Relaxed point defects in CaBCBeN (P4/mbm)

Each is one defect in a periodic cell, named by the atoms that it adds and removes. Nearby atoms may have rearranged, and its site needn't be the most stable one. Unless it was free, the lattice is the bulk crystal's, which may come from another functional.

One B vacancy (B15Be16C16Ca16N16, charge -2, atomic moments summing to 0.6 μB), relaxed in r2SCAN:
79
Lattice="5.4289 5.4289 -7.1424 5.4289 -5.4289 -7.1424 -5.4289 5.4289 -7.1424" pbc="T T T"
Ca 5.403 5.431 -19.588
Be 6.117 3.414 -17.852
N 4.507 3.646 -17.885
N 3.637 6.353 -17.86
Be 3.399 4.746 -17.841
Ca 8.144 2.663 -16.102
Ca 2.674 2.925 -15.897
B 8.833 0.675 -14.282
B 3.46 0.773 -14.284
C 7.229 0.784 -14.287
C 1.832 0.875 -14.284
C 4.576 1.847 -14.282
B 0.667 1.943 -14.288
B 6.186 1.904 -14.287
C 0.733 3.502 -14.312
B 4.805 3.504 -14.284
C 6.397 3.501 -14.292
C 3.81 4.606 -14.277
B 3.432 6.104 -14.282
C 1.927 6.545 -14.287
B 0.749 7.462 -14.287
C 0.812 9.071 -14.286
Ca 2.677 2.918 -12.67
Ca 0.085 5.384 -12.565
Ca 8.142 2.663 -12.472
Ca 5.4 -0.001 -12.433
N 1.796 -0.909 -10.76
Be 2.049 0.707 -10.769
N 6.361 1.809 -10.773
N 1.785 4.518 -10.785
Be -2.02 4.749 -10.777
N -1.772 6.343 -10.788
Be 6.117 -2.03 -10.682
N 4.504 -1.798 -10.706
N 7.214 -0.911 -10.656
Be 3.409 -0.679 -10.655
Be 7.454 0.694 -10.71
N 0.926 1.798 -10.708
Be -0.679 2.025 -10.707
Be 4.741 2.033 -10.72
Be 0.688 3.399 -10.75
Be 6.117 3.414 -10.717
N -0.925 3.631 -10.729
N 4.507 3.646 -10.686
Be 3.399 4.747 -10.734
Be 2.025 6.123 -10.72
N 3.636 6.353 -10.704
N 0.931 7.237 -10.656
Be -0.689 7.462 -10.71
N 3.656 0.916 -10.648
Ca 2.715 2.683 -9.022
Ca -2.701 2.755 -9.003
Ca -0.032 5.428 -8.996
Ca 5.401 5.431 -8.984
Ca 0.025 0.005 -8.946
Ca 5.514 -0.048 -8.863
C 4.468 -3.679 -7.132
B 4.631 -2.039 -7.144
C 3.576 -0.884 -7.139
B 2.005 -0.796 -7.143
B 3.475 0.733 -7.143
C 1.851 0.844 -7.145
C -0.888 1.849 -7.139
C 4.564 1.846 -7.143
B 0.741 1.937 -7.145
B -0.79 3.451 -7.143
C 0.831 3.539 -7.147
B 4.637 3.457 -7.143
C 3.523 4.504 -7.143
C -1.872 4.569 -7.142
B 1.917 4.615 -7.145
B -3.489 4.71 -7.142
Ca 0.031 0.005 -5.338
Ca 2.713 2.684 -5.264
Ca -2.704 2.757 -5.284
N 0.926 1.797 -3.583
Be -0.679 2.026 -3.581
N 1.796 -0.909 -3.522
Be 2.049 0.709 -3.517

One interstitial N atom (B16Be16C16Ca16N17, charge +1), loosely relaxed in r2SCAN:
81
Lattice="5.4289 5.4289 -7.1424 5.4289 -5.4289 -7.1424 -5.4289 5.4289 -7.1424" pbc="T T T"
Be 6.129 3.408 -17.876
N 4.524 3.641 -17.865
Be 3.425 4.749 -17.868
N 3.663 6.354 -17.852
Ca 2.719 2.766 -16.157
Ca 2.668 8.058 -16.202
C 1.88 0.85 -14.299
B 8.873 0.753 -14.282
C 7.25 0.878 -14.289
B 0.753 1.945 -14.285
B 6.178 2.03 -14.269
C 4.556 2.109 -14.259
C 0.877 3.555 -14.278
B 4.714 3.625 -14.32
C 6.337 3.641 -14.311
C 3.56 4.611 -14.313
B 1.951 4.675 -14.298
B 3.454 6.15 -14.277
C 1.838 6.305 -14.296
B 0.74 7.397 -14.303
C 0.81 9.023 -14.34
B 3.436 1.106 -14.188
Ca 0.017 0.003 -12.451
Ca 5.565 0.038 -12.369
Ca 2.702 2.818 -12.372
Ca 0.021 5.431 -12.432
Ca 2.701 8.091 -12.388
N 4.522 -1.788 -10.769
N 1.808 -0.916 -10.785
Be 6.131 -2.029 -10.733
N 7.242 -0.921 -10.719
Be 3.421 -0.677 -10.748
Be 2.057 0.695 -10.737
Be 7.489 0.682 -10.71
N 3.664 0.928 -10.677
N 0.948 1.803 -10.708
N 6.381 1.797 -10.702
Be -0.661 2.033 -10.714
Be 4.761 2.038 -10.702
Be 0.693 3.409 -10.671
Be 6.125 3.409 -10.726
N -0.914 3.636 -10.669
N 4.517 3.645 -10.719
N 1.804 4.516 -10.7
Be -2.014 4.746 -10.678
Be 3.417 4.758 -10.689
Be 2.048 6.117 -10.693
N -1.765 6.352 -10.656
N 3.657 6.361 -10.686
N 0.95 7.23 -10.721
Be -0.665 7.464 -10.697
Ca 2.732 -2.703 -8.981
Ca 0.04 0.013 -9.015
Ca 5.425 -0.011 -8.986
Ca 2.734 2.696 -8.975
Ca 0.056 5.454 -8.986
C -1.933 4.222 -7.299
B 2.028 -0.734 -7.15
B -0.7 3.176 -7.24
C 0.861 3.513 -7.185
B -3.532 4.647 -7.25
B 1.926 4.661 -7.159
C 4.566 -3.588 -7.131
B 4.701 -1.98 -7.132
C 3.627 -0.864 -7.138
B 3.514 0.744 -7.135
C 1.924 0.85 -7.147
C -0.794 1.692 -7.086
B 0.824 1.898 -7.128
C 4.579 1.859 -7.122
B 4.641 3.477 -7.139
C 3.54 4.569 -7.141
N -1.271 5.305 -6.996
Ca 2.737 -2.693 -5.303
Ca 0.049 -0.002 -5.287
Ca 2.738 2.711 -5.296
N 1.804 -0.919 -3.596
Be 2.053 0.69 -3.55
N 0.946 1.797 -3.571
Be -0.662 2.036 -3.582
Ca -0.018 0.022 -1.865

One interstitial N atom (B16Be16C16Ca16N17, charge +3), loosely relaxed in r2SCAN:
81
Lattice="5.4289 5.4289 -7.1424 5.4289 -5.4289 -7.1424 -5.4289 5.4289 -7.1424" pbc="T T T"
Be 6.13 3.405 -17.882
N 4.522 3.641 -17.885
Be 3.428 4.758 -17.922
N 3.667 6.359 -17.891
Ca 2.705 2.84 -16.271
Ca 2.723 8.105 -16.199
N 4.155 0.17 -14.285
B 8.888 0.748 -14.285
C 7.285 0.849 -14.286
C 1.787 0.868 -14.285
B 3.21 1.258 -14.283
C 4.694 1.452 -14.283
B 6.201 1.934 -14.286
B 0.68 1.988 -14.286
C 6.251 3.546 -14.285
C 0.859 3.575 -14.285
B 4.81 3.899 -14.285
C 3.549 4.539 -14.284
B 1.933 4.684 -14.287
B 3.433 6.175 -14.285
C 1.854 6.288 -14.286
B 0.75 7.389 -14.287
C 0.866 9.003 -14.285
Ca 0.001 0.009 -12.442
Ca -0.009 5.427 -12.445
Ca 2.726 8.104 -12.372
Ca 5.546 -0.065 -12.284
Ca 2.712 2.833 -12.304
Be 2.066 0.69 -10.794
N 3.672 0.922 -10.82
N 0.953 1.798 -10.769
Be -0.659 2.041 -10.765
N 0.955 7.222 -10.762
Be 6.133 -2.036 -10.705
N 4.528 -1.789 -10.729
N 1.809 -0.918 -10.716
N 7.243 -0.921 -10.723
Be 3.418 -0.683 -10.74
Be 7.493 0.688 -10.685
N 6.384 1.793 -10.668
Be 4.77 2.032 -10.721
Be 0.703 3.393 -10.721
Be 6.131 3.405 -10.69
N -0.901 3.64 -10.7
N 4.522 3.641 -10.687
N 1.815 4.508 -10.707
Be -2.011 4.747 -10.689
Be 3.428 4.757 -10.65
Be 2.064 6.117 -10.744
N 3.667 6.358 -10.682
Be -0.658 7.461 -10.711
N -1.757 6.352 -10.609
Ca 0.056 0.073 -9.13
Ca 0.12 5.364 -9.145
Ca 2.726 -2.713 -9.015
Ca 5.425 -0.006 -8.986
Ca 2.728 2.683 -8.981
C 4.537 -3.568 -7.142
B 4.659 -1.966 -7.141
C 3.568 -0.88 -7.142
B 1.975 -0.762 -7.144
B 3.474 0.735 -7.143
C 1.865 0.821 -7.143
C -0.839 1.745 -7.143
C 4.574 1.837 -7.143
B 0.779 1.9 -7.144
B -0.693 3.273 -7.141
C 0.873 3.521 -7.143
B 4.676 3.456 -7.143
C -1.842 4.369 -7.143
B 1.957 4.646 -7.145
C 3.573 4.563 -7.143
B -3.475 4.654 -7.143
Ca 2.726 -2.713 -5.272
Ca 2.731 2.682 -5.304
Ca 0.054 0.072 -5.158
N 1.81 -0.917 -3.57
Be 2.066 0.69 -3.494
N 0.952 1.797 -3.519
Be -0.66 2.042 -3.523
Ca 0.005 0.01 -1.844

One interstitial N atom (B16Be16C16Ca16N17, charge -1), loosely relaxed in r2SCAN:
81
Lattice="5.4289 5.4289 -7.1424 5.4289 -5.4289 -7.1424 -5.4289 5.4289 -7.1424" pbc="T T T"
Be 6.103 3.387 -17.862
N 4.497 3.615 -17.862
Be 3.395 4.718 -17.818
N 3.64 6.327 -17.843
Ca 2.741 2.648 -16.059
Ca 2.694 8.151 -16.134
C 4.652 1.935 -14.352
B 6.258 1.993 -14.364
B 4.711 3.543 -14.365
C 6.324 3.607 -14.355
B 8.914 0.758 -14.304
C 1.831 0.864 -14.262
C 7.312 0.865 -14.332
B 0.743 1.952 -14.303
C 0.859 3.591 -14.325
C 3.583 4.596 -14.336
B 1.955 4.698 -14.337
B 3.472 6.197 -14.307
C 1.856 6.306 -14.297
B 0.762 7.407 -14.256
C 0.876 9.009 -14.276
B 3.484 0.761 -14.019
N 4.213 1.494 -12.928
Ca 5.554 -0.227 -12.421
Ca 0.008 -0.004 -12.433
Ca 8.124 2.698 -12.44
Ca 2.495 2.841 -12.439
Ca -0.001 5.428 -12.425
Ca 5.41 5.407 -12.434
Be 4.639 1.922 -11.183
N 6.341 1.748 -10.837
N 4.459 3.616 -10.842
N 4.501 -1.814 -10.683
N 7.225 -0.956 -10.678
N 1.777 -0.934 -10.747
Be 2.036 0.683 -10.657
Be 7.456 0.666 -10.732
N 0.911 1.79 -10.695
Be -0.698 2.017 -10.709
Be 6.046 3.331 -10.74
N -0.953 3.618 -10.678
N 1.757 4.513 -10.666
Be -2.057 4.721 -10.704
Be 3.381 4.735 -10.733
Be 2.011 6.109 -10.67
N -1.806 6.327 -10.697
N 3.624 6.344 -10.71
N 0.911 7.213 -10.701
Be -0.697 7.44 -10.71
Be 6.117 -2.061 -10.598
Be 3.396 -0.686 -10.645
Be 0.655 3.401 -10.61
N 3.608 0.884 -10.398
Ca 2.737 -2.701 -8.99
Ca 0.013 0.021 -8.996
Ca 5.392 0.12 -9.026
Ca 2.831 2.68 -9.032
Ca 5.436 5.402 -8.98
Ca -0.065 5.45 -8.923
C 4.564 -3.565 -7.167
B 4.683 -1.943 -7.16
C -0.849 1.849 -7.171
B 0.77 1.965 -7.16
B -0.759 3.455 -7.16
C 0.879 3.568 -7.184
C 3.595 4.566 -7.154
B 1.984 4.668 -7.191
C 3.597 -0.844 -7.104
B 1.996 -0.719 -7.136
B 3.485 0.769 -7.094
C 1.87 0.874 -7.102
C 4.577 1.865 -7.067
B 4.688 3.472 -7.111
C -1.845 4.545 -7.114
B -3.447 4.691 -7.14
Ca -2.71 2.72 -5.285
Ca 2.713 2.709 -5.278
N 1.753 -0.959 -3.562
Be -0.69 2.01 -3.555
Be 2.011 0.656 -3.549
N 0.914 1.764 -3.512

One interstitial N atom (B16Be16C16Ca16N17, charge -3), loosely relaxed in r2SCAN:
81
Lattice="5.4289 5.4289 -7.1424 5.4289 -5.4289 -7.1424 -5.4289 5.4289 -7.1424" pbc="T T T"
N 4.504 3.627 -17.881
Be 3.411 4.744 -17.891
N 3.638 6.348 -17.886
Be 6.116 3.398 -17.818
Ca 2.745 2.714 -16.108
Ca 2.688 8.141 -16.109
C 1.794 0.915 -14.598
B 0.738 1.971 -14.415
B 8.887 0.764 -14.287
C 7.268 0.854 -14.277
C 0.846 3.602 -14.337
C 3.566 4.551 -14.27
B 1.953 4.68 -14.289
B 3.477 6.176 -14.287
C 1.864 6.305 -14.27
C 4.562 1.853 -14.193
B 6.166 1.955 -14.228
B 4.663 3.445 -14.227
C 6.298 3.58 -14.21
B 0.768 7.414 -14.23
C 0.868 9.006 -14.195
B 3.389 0.677 -14.14
N 2.711 0.003 -12.684
Ca 0.116 0.046 -12.497
Ca 5.3 -0.044 -12.49
Ca 2.66 2.603 -12.485
Ca 0.006 5.416 -12.433
Be 3.383 -0.67 -10.753
Be 2.056 0.658 -10.801
Be 7.451 0.68 -10.751
Be -0.681 2.023 -10.751
N -0.923 3.628 -10.839
Be 6.116 -2.029 -10.746
N 4.508 -1.801 -10.702
N 7.224 -0.925 -10.735
N 0.928 1.794 -10.72
N 6.359 1.799 -10.738
Be 4.747 2.024 -10.675
Be 0.685 3.399 -10.735
Be 6.115 3.401 -10.729
N 4.51 3.635 -10.738
N 1.787 4.511 -10.733
Be -2.023 4.737 -10.675
Be 3.395 4.728 -10.737
Be 2.038 6.123 -10.739
N 3.646 6.34 -10.727
N 0.921 7.216 -10.738
Be -0.683 7.453 -10.731
N -1.789 6.347 -10.649
N 1.773 -0.947 -10.427
N 3.665 0.937 -10.427
Ca 2.705 -2.685 -8.986
Ca 0.034 -0.009 -8.998
Ca 5.408 0.011 -8.994
Ca 2.724 2.668 -8.993
Ca 5.423 5.383 -8.954
Ca 0.007 5.468 -8.954
C -1.792 4.513 -7.452
B -0.739 3.455 -7.268
C 4.539 -3.561 -7.183
B 4.666 -1.947 -7.152
C -0.847 1.825 -7.195
B 0.762 1.943 -7.155
C 0.889 3.556 -7.183
C 3.579 -0.855 -7.1
B 1.952 -0.757 -7.103
B 3.48 0.755 -7.102
C 1.852 0.853 -7.102
C 4.562 1.848 -7.068
B 4.692 3.472 -7.085
C 3.588 4.571 -7.134
B 1.97 4.661 -7.146
B -3.39 4.751 -7.002
Ca 2.729 -2.714 -5.298
Ca -0.008 0.011 -5.293
Ca 2.702 2.709 -5.298
Ca -2.661 2.836 -5.337
N 0.926 1.795 -3.707
Be -0.682 2.023 -3.589
N 1.792 -0.922 -3.506
Be 2.026 0.688 -3.536

One interstitial N atom (B16Be16C16Ca16N17, charge +2, atomic moments summing to 0.5 μB), loosely relaxed in r2SCAN:
81
Lattice="5.4289 5.4289 -7.1424 5.4289 -5.4289 -7.1424 -5.4289 5.4289 -7.1424" pbc="T T T"
Ca 5.421 5.416 -19.603
Be 6.131 3.403 -17.888
N 4.522 3.641 -17.883
Be 3.427 4.757 -17.921
N 3.667 6.357 -17.889
Ca 2.714 2.835 -16.257
Ca 2.738 8.104 -16.184
N 4.149 0.183 -14.287
B 8.878 0.75 -14.284
C 1.78 0.861 -14.285
C 7.286 0.852 -14.286
B 3.215 1.241 -14.285
C 4.699 1.506 -14.283
B 6.184 1.947 -14.285
B 0.678 1.981 -14.286
C 0.858 3.571 -14.286
C 6.266 3.572 -14.285
B 4.817 3.891 -14.284
C 3.556 4.537 -14.284
B 1.936 4.676 -14.286
B 3.443 6.172 -14.284
C 1.858 6.276 -14.286
B 0.759 7.389 -14.287
C 0.87 8.992 -14.285
Ca 0.001 5.422 -12.446
Ca 2.74 8.102 -12.387
Ca 5.522 -0.054 -12.334
Ca 2.716 2.832 -12.315
Be 2.064 0.691 -10.798
N 3.67 0.924 -10.813
N 0.952 1.798 -10.775
Be -0.661 2.041 -10.781
N 0.954 7.221 -10.762
Be 6.129 -2.032 -10.704
N 4.526 -1.787 -10.696
N 1.807 -0.916 -10.723
N 7.242 -0.921 -10.731
Be 3.416 -0.682 -10.732
Be 7.489 0.688 -10.699
N 6.382 1.793 -10.667
Be 4.771 2.031 -10.726
Be 0.7 3.397 -10.724
Be 6.131 3.403 -10.683
N -0.903 3.642 -10.734
N 4.522 3.641 -10.689
N 1.814 4.507 -10.698
Be -2.012 4.747 -10.697
Be 3.427 4.757 -10.652
Be 2.06 6.116 -10.73
N 3.667 6.357 -10.684
Be -0.657 7.46 -10.705
N -1.759 6.353 -10.618
Ca 0.061 0.074 -9.122
Ca 0.096 5.375 -9.095
Ca 2.719 -2.712 -9.002
Ca 5.433 -0.007 -8.983
Ca 2.727 2.693 -8.979
Ca 5.426 5.417 -8.968
C 4.533 -3.57 -7.143
B 4.66 -1.964 -7.142
C 3.576 -0.877 -7.142
B 1.978 -0.757 -7.144
B 3.486 0.737 -7.143
C 1.879 0.828 -7.144
C -0.828 1.737 -7.143
C 4.578 1.84 -7.143
B 0.783 1.898 -7.144
B -0.711 3.283 -7.142
C 0.87 3.517 -7.143
B 4.672 3.458 -7.143
C -1.845 4.343 -7.141
B -3.462 4.641 -7.143
C 3.571 4.554 -7.143
B 1.948 4.652 -7.144
Ca 2.722 -2.713 -5.284
Ca 2.73 2.692 -5.307
Ca 0.057 0.074 -5.164
N 1.808 -0.916 -3.563
Be 2.064 0.691 -3.489
N 0.952 1.798 -3.513
Be -0.661 2.041 -3.508

One interstitial C atom (B16Be16C17Ca16N16, charge +2), loosely relaxed in r2SCAN:
81
Lattice="5.4289 5.4289 -7.1424 5.4289 -5.4289 -7.1424 -5.4289 5.4289 -7.1424" pbc="T T T"
Ca 5.4 5.389 -19.525
Be 6.098 3.383 -17.77
N 4.491 3.606 -17.816
Be 3.385 4.714 -17.787
N 3.644 6.323 -17.801
Ca 2.708 2.524 -16.242
Ca 8.128 2.668 -16.124
Ca 5.399 5.434 -16.098
B 3.473 0.675 -14.283
B 8.855 0.705 -14.284
C 1.857 0.784 -14.284
C 7.275 0.853 -14.286
C 4.59 1.742 -14.281
B 0.693 1.762 -14.282
B 6.18 1.917 -14.283
C 0.799 3.298 -14.277
B 4.691 3.291 -14.282
C 6.26 3.554 -14.283
C 1.955 4.015 -14.285
C 3.382 4.146 -14.287
B 2.478 5.373 -14.293
C 1.986 6.764 -14.288
B 3.426 6.771 -14.284
B 0.679 7.569 -14.284
C 0.784 9.096 -14.281
Ca 0.042 5.39 -12.469
Ca 5.39 5.43 -12.466
Ca 5.436 -0.013 -12.391
Ca 8.133 2.66 -12.443
Ca 2.705 2.525 -12.326
Be 6.096 3.384 -10.795
N -0.93 3.616 -10.755
N 4.49 3.604 -10.755
N 1.777 4.492 -10.804
Be -2.022 4.735 -10.832
Be 3.385 4.714 -10.779
Be 2.036 6.1 -10.765
N -1.786 6.329 -10.822
N 3.643 6.324 -10.767
Be -0.675 7.432 -10.776
Be 6.11 -2.052 -10.681
N 4.5 -1.812 -10.671
Be 7.465 0.671 -10.656
N 0.925 1.769 -10.679
N 6.362 1.782 -10.684
Be -0.685 2.007 -10.703
Be 4.755 2.002 -10.65
Be 0.68 3.378 -10.742
N 0.931 7.209 -10.738
N 1.784 -0.942 -10.591
N 7.206 -0.937 -10.612
Be 3.406 -0.693 -10.593
Be 2.021 0.653 -10.605
N 3.642 0.9 -10.606
Ca -2.72 2.867 -9.118
Ca 5.468 -0.034 -8.956
Ca 2.72 2.72 -8.988
Ca 0.004 5.408 -9.032
Ca 5.403 5.382 -9.039
C 4.525 -3.656 -7.14
B 4.613 -2.046 -7.139
C 3.573 -0.907 -7.139
B 1.95 -0.772 -7.14
B 3.486 0.726 -7.138
C 1.894 0.846 -7.14
C 4.565 1.848 -7.139
C -0.708 1.913 -7.137
B 0.852 1.981 -7.141
B -0.675 3.506 -7.139
B 4.629 3.493 -7.14
C 0.908 3.596 -7.137
C -1.842 4.516 -7.138
C 3.54 4.553 -7.141
B -3.47 4.654 -7.14
B 1.965 4.688 -7.143
Ca 2.724 2.722 -5.294
Ca -2.723 2.86 -5.163
N 1.784 -0.942 -3.693
Be 2.022 0.653 -3.676
N 0.925 1.768 -3.601
Be -0.685 2.007 -3.582

One interstitial C atom (B16Be16C17Ca16N16, charge +4), loosely relaxed in r2SCAN:
81
Lattice="5.4289 5.4289 -7.1424 5.4289 -5.4289 -7.1424 -5.4289 5.4289 -7.1424" pbc="T T T"
Ca 5.398 5.383 -19.679
N 3.674 6.39 -17.996
Be 6.114 3.465 -17.906
N 4.5 3.658 -17.908
Be 3.399 4.755 -17.936
Ca 2.713 2.734 -16.167
Ca 5.423 5.289 -16.111
Ca 2.574 8.137 -16.115
B 3.467 6.179 -14.41
B 3.466 0.782 -14.266
B 8.911 0.768 -14.324
C 7.287 0.875 -14.335
C 4.572 1.879 -14.267
B 0.763 1.983 -14.278
B 6.19 1.989 -14.277
B 4.699 3.482 -14.282
C 0.882 3.597 -14.262
C 6.31 3.59 -14.273
C 3.602 4.593 -14.306
B 1.98 4.697 -14.288
C 1.874 6.316 -14.308
B 0.768 7.415 -14.287
C 0.877 9.025 -14.278
C 1.861 0.883 -14.243
Ca 2.79 2.727 -12.555
Ca 0.008 5.506 -12.558
Ca 8.094 2.684 -12.535
Ca 5.431 0.006 -12.448
N 4.454 -1.802 -10.756
N 7.214 -0.922 -10.785
Be 3.363 -0.634 -10.753
Be 7.467 0.689 -10.791
N 3.639 0.985 -10.752
N 6.373 1.793 -10.757
Be 4.784 2.053 -10.778
Be 6.174 3.403 -10.759
N 1.706 4.429 -10.791
Be 3.452 4.733 -10.775
Be 2.017 6.169 -10.779
N 3.597 6.306 -10.823
N 0.954 7.278 -10.755
Be -0.661 7.5 -10.782
Be 6.094 -2.045 -10.748
N 1.71 -0.76 -10.702
Be -0.69 2.022 -10.702
N 4.553 3.664 -10.744
N -1.726 6.352 -10.749
Be 2.065 0.811 -10.631
C 0.784 3.509 -10.583
Be -1.909 4.78 -10.642
N 0.969 2.101 -10.373
N -0.621 3.682 -10.399
Ca 2.729 -2.671 -8.997
Ca 5.445 0.001 -9.023
Ca 2.959 2.708 -8.915
Ca -0.017 5.671 -8.918
Be 0.063 2.76 -8.839
C -0.827 1.888 -7.463
C 0.871 3.586 -7.433
B 1.997 4.715 -7.268
C 4.578 -3.562 -7.162
C 1.882 0.866 -7.151
B 0.813 1.94 -7.244
B -0.774 3.527 -7.249
C -1.847 4.599 -7.154
C 3.593 4.577 -7.189
B 4.694 -1.953 -7.137
C 3.595 -0.853 -7.101
B 1.99 -0.747 -7.127
B 3.495 0.753 -7.122
C 4.59 1.86 -7.131
B 4.702 3.477 -7.136
B -3.46 4.704 -7.129
Ca 0.03 0.004 -5.331
Ca -2.707 2.741 -5.339
Ca 2.72 2.722 -5.311
N 1.946 -0.996 -3.569
Be 2.08 0.654 -3.611
N 0.917 1.748 -3.61
Be -0.71 2.004 -3.607
Ca 0.043 0.016 -1.851

One interstitial C atom (B16Be16C17Ca16N16, charge -2), loosely relaxed in r2SCAN:
81
Lattice="5.4289 5.4289 -7.1424 5.4289 -5.4289 -7.1424 -5.4289 5.4289 -7.1424" pbc="T T T"
Ca 5.375 5.376 -19.536
N 3.641 6.345 -17.856
Be 6.12 3.397 -17.808
N 4.505 3.63 -17.832
Be 3.398 4.74 -17.841
Ca 2.766 2.765 -16.146
C 1.941 0.774 -15.036
B 8.915 0.731 -14.266
B 3.437 0.761 -14.263
C 7.283 0.851 -14.269
B 0.864 1.853 -14.267
C 4.575 1.888 -14.267
B 6.187 1.96 -14.27
C 0.928 3.522 -14.265
B 4.695 3.464 -14.266
C 6.332 3.578 -14.267
C 3.599 4.568 -14.265
B 1.99 4.651 -14.268
B 3.483 6.18 -14.263
C 1.868 6.289 -14.268
B 0.762 7.393 -14.269
C 0.833 8.992 -14.266
C 1.936 0.776 -13.499
Ca 5.383 0.009 -12.452
Ca 2.761 2.756 -12.385
Ca 0.027 5.414 -12.43
Be 6.118 -2.033 -10.737
N 4.506 -1.8 -10.675
N 7.217 -0.917 -10.688
Be 2.026 0.687 -10.721
Be 7.459 0.688 -10.703
N 6.358 1.794 -10.695
Be -0.679 2.022 -10.665
Be 4.751 2.018 -10.673
Be 0.688 3.397 -10.654
Be 6.119 3.396 -10.726
N -0.924 3.629 -10.719
N 4.504 3.628 -10.703
N 1.789 4.511 -10.701
Be -2.03 4.741 -10.748
Be 3.399 4.741 -10.691
Be 2.031 6.117 -10.689
N -1.778 6.343 -10.743
N 3.641 6.345 -10.677
N 0.93 7.224 -10.698
Be -0.677 7.448 -10.721
N 1.795 -0.929 -10.641
Be 3.4 -0.688 -10.645
N 3.649 0.913 -10.647
N 0.924 1.799 -10.541
Ca 2.743 -2.729 -8.954
Ca 0.036 -0.004 -8.958
Ca 5.456 -0.024 -8.961
Ca 2.717 2.668 -8.951
Ca 5.363 5.371 -8.993
Ca -2.722 2.76 -8.947
Ca -0.045 5.432 -8.938
C 4.615 -3.639 -7.123
B 4.74 -2.018 -7.117
C 3.635 -0.905 -7.123
B 1.99 -0.778 -7.122
B 3.503 0.714 -7.121
C 1.87 0.833 -7.126
C -0.849 1.837 -7.124
C 4.566 1.814 -7.124
B 0.771 1.937 -7.127
B 4.673 3.439 -7.124
B -0.752 3.458 -7.127
C 0.883 3.557 -7.123
C -1.818 4.536 -7.125
C 3.575 4.536 -7.121
B 1.969 4.649 -7.121
B -3.473 4.706 -7.123
Ca 2.734 -2.732 -5.295
Ca 0.034 -0.001 -5.291
Ca 2.717 2.663 -5.296
Ca -2.724 2.76 -5.3
N 0.925 1.797 -3.706
N 1.794 -0.931 -3.607
Be -0.678 2.021 -3.586
Be 2.028 0.686 -3.528

One interstitial C atom (B16Be16C17Ca16N16, charge -4), loosely relaxed in r2SCAN:
81
Lattice="5.4289 5.4289 -7.1424 5.4289 -5.4289 -7.1424 -5.4289 5.4289 -7.1424" pbc="T T T"
N 4.502 3.624 -17.895
Be 3.412 4.745 -17.879
N 3.635 6.35 -17.871
Be 6.114 3.398 -17.822
Ca 2.739 2.707 -16.091
Ca 2.692 8.149 -16.092
C 1.806 0.901 -14.534
B 0.741 1.968 -14.406
B 8.887 0.762 -14.29
C 7.268 0.857 -14.287
C 4.576 1.865 -14.261
B 6.177 1.964 -14.254
B 4.67 3.454 -14.253
C 0.851 3.601 -14.328
C 3.571 4.554 -14.284
B 1.954 4.676 -14.293
B 3.476 6.178 -14.293
C 1.86 6.302 -14.283
B 0.762 7.404 -14.255
C 0.854 8.992 -14.263
B 3.423 0.711 -14.157
C 6.305 3.589 -14.211
C 2.707 0.005 -12.668
Ca 0.113 0.042 -12.507
Ca 5.301 -0.041 -12.503
Ca 2.651 2.609 -12.492
Ca 0.016 5.415 -12.434
Ca 5.411 5.441 -12.435
N -0.928 3.63 -10.862
Be 3.384 -0.669 -10.81
Be 2.05 0.66 -10.845
N 6.361 1.803 -10.754
N 4.512 3.638 -10.767
N 0.919 7.213 -10.767
Be 6.118 -2.029 -10.74
N 7.226 -0.925 -10.717
Be 7.449 0.68 -10.739
N 0.919 1.802 -10.655
Be -0.685 2.025 -10.741
Be 4.748 2.026 -10.68
Be 0.68 3.404 -10.714
Be 6.116 3.404 -10.735
N 1.786 4.513 -10.712
Be -2.023 4.737 -10.683
Be 3.395 4.727 -10.725
Be 2.037 6.125 -10.726
N 3.646 6.339 -10.709
Be -0.685 7.452 -10.738
N 4.514 -1.808 -10.648
N -1.791 6.347 -10.64
N 1.768 -0.953 -10.41
N 3.668 0.943 -10.412
Ca 2.72 -2.663 -8.988
Ca 0.056 0.005 -9.004
Ca 5.385 -0.003 -9.002
Ca 2.714 2.647 -8.993
Ca 5.431 5.384 -8.928
Ca -0.001 5.468 -8.932
C -1.802 4.525 -7.401
B -0.74 3.458 -7.263
C 4.545 -3.57 -7.175
C -0.85 1.826 -7.187
C 0.885 3.563 -7.175
B 4.669 -1.952 -7.142
C 3.583 -0.858 -7.083
B 1.956 -0.756 -7.089
B 3.477 0.752 -7.089
C 1.849 0.854 -7.086
C 4.556 1.837 -7.07
B 0.761 1.946 -7.144
B 4.682 3.462 -7.112
C 3.588 4.567 -7.143
B 1.97 4.662 -7.15
B -3.419 4.714 -7.015
Ca 2.728 -2.727 -5.307
Ca 2.705 2.72 -5.307
Ca -2.653 2.828 -5.346
N 0.93 1.796 -3.733
Be -0.678 2.02 -3.573
N 1.792 -0.919 -3.496
Be 2.025 0.69 -3.545
